Relaxed structures from a DFT study of a neutral In atom on Ge's site in Cl-covered Ge(001)-2×1

They can include metastable forms and reference structures, such as a clean host or a free molecule. Learned potentials proposed many of the starting structures, and made any amorphous part.

A slab (Cl8Ge111H16In), relaxed in r2SCAN+rVV10 with the first 32 atoms held:
136
Lattice="11.3144 0 0 0 11.3144 0 0 0 35" pbc="T T F"
H 3.415 0.586 6
H 9.072 0.586 6
H 5.071 2.242 6
H 10.728 2.242 6
H 0.586 3.415 6
H 6.244 3.415 6
H 2.242 5.071 6
H 7.899 5.071 6
H 3.415 6.244 6
H 9.072 6.244 6
H 5.071 7.899 6
H 10.728 7.899 6
H 0.586 9.072 6
H 6.244 9.072 6
H 2.242 10.728 6
H 7.899 10.728 6
Ge 4.243 1.414 7
Ge 9.9 1.414 7
Ge 1.414 4.243 7
Ge 7.072 4.243 7
Ge 4.243 7.072 7
Ge 9.9 7.072 7
Ge 1.414 9.9 7
Ge 7.072 9.9 7
Ge 0 0 8.414
Ge 5.657 0 8.414
Ge 2.829 2.829 8.414
Ge 8.486 2.829 8.414
Ge 0 5.657 8.414
Ge 5.657 5.657 8.414
Ge 2.829 8.486 8.414
Ge 8.486 8.486 8.414
Ge 1.413 1.413 9.819
Ge 7.07 1.419 9.823
Ge 4.248 4.241 9.823
Ge 9.895 4.245 9.816
Ge 1.416 7.073 9.825
Ge 7.074 7.066 9.816
Ge 4.242 9.899 9.819
Ge 9.902 9.901 9.825
Ge 2.828 -0.001 11.234
Ge 8.487 0.009 11.236
Ge 5.657 2.828 11.249
Ge 11.305 2.828 11.224
Ge 2.838 5.658 11.236
Ge 8.487 5.658 11.238
Ge 0.002 8.487 11.246
Ge 5.657 8.476 11.224
Ge 1.408 4.239 12.619
Ge 7.068 9.894 12.618
Ge 4.235 1.406 12.655
Ge 9.901 1.425 12.655
Ge 7.077 4.248 12.657
Ge 4.253 7.072 12.656
Ge 9.899 7.07 12.655
Ge 1.42 9.905 12.657
Ge 0.004 0.011 14.078
Ge 2.797 2.827 14.05
Ge 8.49 2.839 14.087
Ge 0.016 5.647 14.053
Ge 5.668 5.662 14.087
Ge 2.84 8.49 14.078
Ge 8.476 8.502 14.053
Ge 5.656 11.283 14.05
Ge 7.051 1.391 15.442
Ge 4.22 4.223 15.442
Ge 1.411 1.419 15.51
Ge 9.921 4.267 15.487
Ge 1.419 7.069 15.469
Ge 7.095 7.092 15.487
Ge 4.247 9.897 15.51
Ge 9.897 9.905 15.469
Ge 5.602 2.774 16.821
Ge 8.48 0.008 16.886
Ge 11.307 2.835 16.945
Ge 2.837 5.652 16.886
Ge 8.546 5.717 16.894
Ge 0.017 8.503 16.886
Ge 5.664 8.478 16.946
Ge 2.819 11.305 16.948
Ge 4.252 1.424 18.306
Ge 9.886 1.384 18.339
In 7.05 4.221 18.331
Ge 1.437 4.266 18.328
Ge 4.213 7.057 18.339
Ge 9.945 7.117 18.308
Ge 1.396 9.882 18.327
Ge 7.094 9.923 18.328
Ge 5.69 0.039 19.748
Ge 2.868 2.862 19.748
Ge 0.022 5.685 19.749
Ge 8.514 8.508 19.749
Ge 8.511 2.733 19.844
Ge 5.561 5.682 19.844
Ge 2.792 8.464 19.764
Ge 11.293 11.278 19.764
Ge 1.42 1.424 21.076
Ge 9.927 4.227 21.103
Ge 7.056 7.099 21.104
Ge 4.253 9.906 21.076
Ge 7.087 1.38 21.288
Ge 4.209 4.258 21.288
Ge 1.409 7.063 21.258
Ge 9.891 9.895 21.259
Ge 2.833 0.005 22.468
Ge 0.039 2.842 22.502
Ge 8.485 5.657 22.464
Ge 5.67 8.525 22.502
Ge 5.652 2.823 22.71
Ge 11.308 8.48 22.718
Ge 2.803 5.657 22.754
Ge 8.486 11.289 22.754
Ge 4.18 1.351 24.027
Ge 9.974 1.48 24.014
Ge 7.131 4.302 24.006
Ge 9.829 7 24.027
Ge 4.309 7.145 24.014
Ge 1.479 9.965 24.009
Ge 1.355 4.184 24.081
Ge 7.013 9.84 24.081
Ge 0.526 0.52 25.28
Ge 2.315 2.298 25.307
Ge 8.995 3.342 25.274
Ge 10.77 5.127 25.302
Ge 6.171 6.166 25.274
Ge 7.956 7.941 25.302
Ge 3.348 9.012 25.279
Ge 5.127 10.8 25.307
Cl 5.605 0.007 27.337
Cl 2.837 2.776 27.337
Cl 8.45 2.794 27.281
Cl 5.623 5.621 27.281
Cl 11.267 5.648 27.328
Cl 8.477 8.437 27.329
Cl 2.799 8.475 27.288
Cl 11.305 11.286 27.289

A slab (Cl8Ge111H16In), relaxed in r2SCAN+rVV10 with the first 32 atoms held:
136
Lattice="11.3144 0 0 0 11.3144 0 0 0 35" pbc="T T F"
H 3.415 0.586 6
H 9.072 0.586 6
H 5.071 2.242 6
H 10.728 2.242 6
H 0.586 3.415 6
H 6.244 3.415 6
H 2.242 5.071 6
H 7.899 5.071 6
H 3.415 6.244 6
H 9.072 6.244 6
H 5.071 7.899 6
H 10.728 7.899 6
H 0.586 9.072 6
H 6.244 9.072 6
H 2.242 10.728 6
H 7.899 10.728 6
Ge 4.243 1.414 7
Ge 9.9 1.414 7
Ge 1.414 4.243 7
Ge 7.072 4.243 7
Ge 4.243 7.072 7
Ge 9.9 7.072 7
Ge 1.414 9.9 7
Ge 7.072 9.9 7
Ge 0 0 8.414
Ge 5.657 0 8.414
Ge 2.829 2.829 8.414
Ge 8.486 2.829 8.414
Ge 0 5.657 8.414
Ge 5.657 5.657 8.414
Ge 2.829 8.486 8.414
Ge 8.486 8.486 8.414
Ge 1.415 1.415 9.824
Ge 7.074 1.397 9.815
Ge 4.243 4.243 9.831
Ge 9.918 4.24 9.809
Ge 1.397 7.074 9.815
Ge 7.072 7.072 9.825
Ge 4.24 9.917 9.809
Ge 9.9 9.899 9.83
Ge 5.671 2.809 11.235
Ge 8.507 5.643 11.223
Ge 2.809 5.671 11.235
Ge 5.644 8.507 11.222
Ge 2.83 0.003 11.25
Ge 0.003 2.83 11.25
Ge 11.311 8.484 11.262
Ge 8.484 11.31 11.262
Ge 7.131 4.194 12.59
Ge 4.194 7.131 12.589
Ge 4.239 1.418 12.669
Ge 9.915 1.409 12.668
Ge 1.418 4.239 12.669
Ge 9.886 7.066 12.67
Ge 1.409 9.915 12.667
Ge 7.066 9.885 12.669
Ge 0.006 0.006 14.104
Ge 2.802 2.802 14.112
Ge 8.5 2.828 14.084
In 5.667 5.667 14.109
Ge 11.308 5.651 14.088
Ge 2.828 8.5 14.084
Ge 8.496 8.496 14.115
Ge 5.651 11.308 14.088
Ge 1.402 1.402 15.528
Ge 7.064 1.421 15.483
Ge 4.181 4.181 15.545
Ge 9.893 4.251 15.525
Ge 1.421 7.064 15.484
Ge 4.251 9.893 15.525
Ge 9.911 9.911 15.487
Ge 7.133 7.133 15.594
Ge 8.479 0.004 16.903
Ge 5.634 2.804 16.928
Ge 2.804 5.635 16.928
Ge 0.004 8.48 16.903
Ge 11.311 2.835 16.963
Ge 8.513 5.679 16.991
Ge 5.679 8.513 16.991
Ge 2.835 11.311 16.963
Ge 9.873 1.397 18.342
Ge 7.047 4.223 18.333
Ge 4.223 7.047 18.333
Ge 1.397 9.873 18.342
Ge 4.271 1.412 18.376
Ge 1.412 4.271 18.376
Ge 9.95 7.089 18.377
Ge 7.089 9.95 18.377
Ge 5.688 0.032 19.814
Ge 8.45 2.804 19.768
Ge 2.856 2.856 19.771
Ge 5.627 5.627 19.763
Ge 0.032 5.688 19.814
Ge 2.804 8.45 19.768
Ge 8.52 8.52 19.771
Ge 11.284 11.284 19.761
Ge 1.411 1.411 21.09
Ge 9.887 4.241 21.106
Ge 7.071 7.071 21.087
Ge 4.241 9.887 21.106
Ge 7.075 1.429 21.288
Ge 4.244 4.244 21.269
Ge 1.429 7.075 21.288
Ge 9.903 9.903 21.271
Ge 11.31 2.823 22.479
Ge 8.473 5.658 22.486
Ge 5.657 8.474 22.486
Ge 2.823 11.311 22.48
Ge 8.49 0.003 22.729
Ge 5.656 2.839 22.736
Ge 2.839 5.656 22.736
Ge 0.002 8.491 22.729
Ge 4.175 1.35 24.024
Ge 9.967 1.477 24.037
Ge 1.35 4.175 24.024
Ge 7.13 4.315 24.046
Ge 9.834 7.009 24.025
Ge 4.315 7.13 24.046
Ge 7.009 9.834 24.025
Ge 1.477 9.967 24.037
Ge 0.526 0.526 25.295
Ge 2.307 2.307 25.285
Ge 9.011 3.354 25.287
Ge 10.793 5.136 25.279
Ge 6.188 6.188 25.31
Ge 7.969 7.969 25.29
Ge 3.354 9.011 25.287
Ge 5.136 10.793 25.279
Cl 0.009 0.009 27.317
Cl 5.663 0.007 27.296
Cl 2.84 2.84 27.299
Cl 8.495 2.835 27.309
Cl 0.007 5.663 27.296
Cl 5.674 5.674 27.333
Cl 2.834 8.495 27.308
Cl 8.507 8.507 27.301

A slab (Cl7Ge111H16In), relaxed in r2SCAN+rVV10 with the first 32 atoms held:
135
Lattice="11.3144 0 0 0 11.3144 0 0 0 35" pbc="T T F"
H 3.415 0.586 6
H 9.072 0.586 6
H 5.071 2.242 6
H 10.728 2.242 6
H 0.586 3.415 6
H 6.244 3.415 6
H 2.242 5.071 6
H 7.899 5.071 6
H 3.415 6.244 6
H 9.072 6.244 6
H 5.071 7.899 6
H 10.728 7.899 6
H 0.586 9.072 6
H 6.244 9.072 6
H 2.242 10.728 6
H 7.899 10.728 6
Ge 4.243 1.414 7
Ge 9.9 1.414 7
Ge 1.414 4.243 7
Ge 7.072 4.243 7
Ge 4.243 7.072 7
Ge 9.9 7.072 7
Ge 1.414 9.9 7
Ge 7.072 9.9 7
Ge 0 0 8.414
Ge 5.657 0 8.414
Ge 2.829 2.829 8.414
Ge 8.486 2.829 8.414
Ge 0 5.657 8.414
Ge 5.657 5.657 8.414
Ge 2.829 8.486 8.414
Ge 8.486 8.486 8.414
Ge 1.414 1.414 9.818
Ge 7.072 1.414 9.823
Ge 4.243 4.243 9.824
Ge 9.9 4.243 9.819
Ge 1.414 7.072 9.823
Ge 7.071 7.071 9.819
Ge 4.243 9.9 9.819
Ge 9.9 9.9 9.824
Ge 2.828 0 11.227
Ge 8.486 0 11.237
Ge 0 2.828 11.227
Ge 5.658 2.828 11.236
Ge 2.828 5.658 11.236
Ge 8.485 5.657 11.227
Ge 0 8.486 11.237
Ge 5.657 8.485 11.228
Ge 4.239 1.41 12.643
Ge 9.905 1.419 12.645
Ge 1.41 4.239 12.643
Ge 7.075 4.246 12.645
Ge 4.246 7.075 12.645
Ge 9.896 7.068 12.644
Ge 1.419 9.905 12.645
Ge 7.068 9.896 12.644
Ge 0.006 0.007 14.058
Ge 2.823 2.823 14.054
Ge 8.493 2.834 14.058
Ge 5.66 5.66 14.056
Ge 11.308 5.651 14.056
Ge 2.834 8.493 14.058
Ge 8.481 8.481 14.056
Ge 5.651 11.308 14.056
Ge 1.416 1.416 15.486
Ge 7.072 1.412 15.451
Ge 4.24 4.24 15.454
Ge 9.901 4.244 15.489
Ge 1.412 7.072 15.451
Ge 7.07 7.07 15.481
Ge 4.243 9.901 15.489
Ge 9.901 9.901 15.454
Ge 2.83 0.004 16.909
Ge 8.485 0 16.859
Ge 0.004 2.83 16.909
Ge 5.657 2.825 16.856
Ge 2.825 5.657 16.856
Ge 8.482 5.66 16.905
Ge 0 8.485 16.859
Ge 5.659 8.482 16.905
Ge 4.267 1.431 18.302
Ge 9.882 1.398 18.294
Ge 7.05 4.224 18.292
Ge 1.431 4.267 18.302
Ge 4.224 7.05 18.292
Ge 9.911 7.094 18.295
Ge 1.398 9.882 18.294
Ge 7.094 9.911 18.295
Ge 5.689 0.011 19.71
Ge 8.461 2.811 19.705
Ge 2.864 2.864 19.71
Ge 5.629 5.63 19.707
Ge 0.011 5.689 19.71
Ge 2.811 8.462 19.705
Ge 8.51 8.51 19.723
Ge 11.284 11.284 19.704
Ge 1.416 1.416 21.02
Ge 9.884 4.255 21.056
Ge 7.064 7.064 21.052
Ge 4.255 9.884 21.056
Ge 7.086 1.405 21.182
Ge 4.251 4.251 21.213
Ge 1.405 7.087 21.182
Ge 9.902 9.902 21.211
Ge 11.313 2.822 22.406
Ge 2.822 11.313 22.406
Ge 8.458 5.659 22.464
Ge 5.659 8.458 22.464
Ge 5.678 2.807 22.624
Ge 2.807 5.679 22.624
Ge 8.494 0.01 22.655
Ge 0.01 8.494 22.655
Ge 4.196 1.349 23.925
Ge 1.349 4.197 23.925
Ge 10.001 1.452 23.972
Ge 7.157 4.195 23.995
Ge 9.842 7.04 23.975
Ge 4.196 7.157 23.994
Ge 7.04 9.843 23.975
Ge 1.453 10.001 23.973
Ge 0.573 0.573 25.235
Ge 2.351 2.351 25.166
Ge 9.064 3.32 25.193
Ge 10.8 5.143 25.196
Ge 3.32 9.064 25.194
Ge 5.143 10.801 25.196
In 6.239 6.239 25.279
Ge 8.121 8.121 25.345
Cl 8.954 8.954 27.147
Cl 2.942 2.942 27.158
Cl 8.489 2.87 27.229
Cl 11.312 5.642 27.23
Cl 2.871 8.489 27.229
Cl 5.642 11.313 27.23
Cl 0.171 0.171 27.309
